Relaxed structures: I4/mmm Ca4Bi2O(001) on Fm-3m SrTe(100)

1 cell of Ca4Bi2O(001) on 1 of SrTe(100), with [100] along [011]; the film is strained by +0.0% and +0.0% in the plane and +0.2% along its normal. The learned potential PET-MAD placed the film on the substrate, for up to three pairs of terminations. DFT then relaxed up to 6 Å on each side of the interface, with the rest of the substrate held and the rest of the film rigid, and the same atoms of each slab alone.

The interface (6 Bi, 12 Ca, 3 O, 6 Sr and 6 Te atoms), relaxed in r2SCAN+rVV10:
33
Lattice="4.723 0 0 0 4.723 0 0 0 56" pbc="T T F"
Te 0.004 0.004 7.295
Sr 2.368 2.364 7.421
Sr 0.007 0.004 10.636
Te 2.365 2.365 10.679
Te 0 0 13.986
Sr 2.361 2.361 13.986
Sr 0 0 17.326
Te 2.361 2.361 17.326
Sr 2.364 2.35 20.637
Te 0.002 4.714 20.658
Te 2.367 2.345 23.951
Sr 0.008 4.707 23.982
Ca 2.376 2.325 27.081
Bi 0.009 4.689 27.396
Ca 0.014 2.323 29.71
O 2.373 2.323 29.703
Ca 2.375 4.689 29.711
Bi 0.014 4.687 32.006
Ca 2.376 2.326 32.378
Ca 0.014 4.687 35.242
Bi 2.376 2.326 35.614
Ca 0.014 2.326 37.934
O 0.014 4.687 37.934
Ca 2.376 4.687 37.934
Bi 2.376 2.326 40.255
Ca 0.014 4.687 40.627
Ca 2.376 2.326 43.49
Bi 0.014 4.687 43.862
Ca 0.012 2.326 46.181
O 2.374 2.324 46.244
Ca 2.374 4.686 46.179
Bi 0.009 4.687 48.562
Ca 2.373 2.326 48.705

The strained slab of I4/mmm Ca4Bi2O(001) alone (6 Bi, 12 Ca and 3 O atoms), relaxed in r2SCAN+rVV10:
21
Lattice="4.723 0 0 0 4.723 0 0 0 34.56" pbc="T T F"
Ca 2.373 2.326 6.486
Bi 0.012 4.687 6.662
Ca 0.013 2.326 9.017
O 2.374 2.326 8.962
Ca 2.375 4.687 9.018
Bi 0.014 4.687 11.355
Ca 2.376 2.326 11.727
Ca 0.014 4.687 14.59
Bi 2.376 2.326 14.962
Ca 0.014 2.326 17.283
O 0.014 4.687 17.283
Ca 2.376 4.687 17.283
Bi 2.376 2.326 19.604
Ca 0.014 4.687 19.976
Ca 2.376 2.326 22.839
Bi 0.014 4.687 23.211
Ca 0.012 2.326 25.53
Ca 2.374 4.686 25.528
O 2.374 2.324 25.593
Bi 0.009 4.687 27.91
Ca 2.373 2.326 28.054
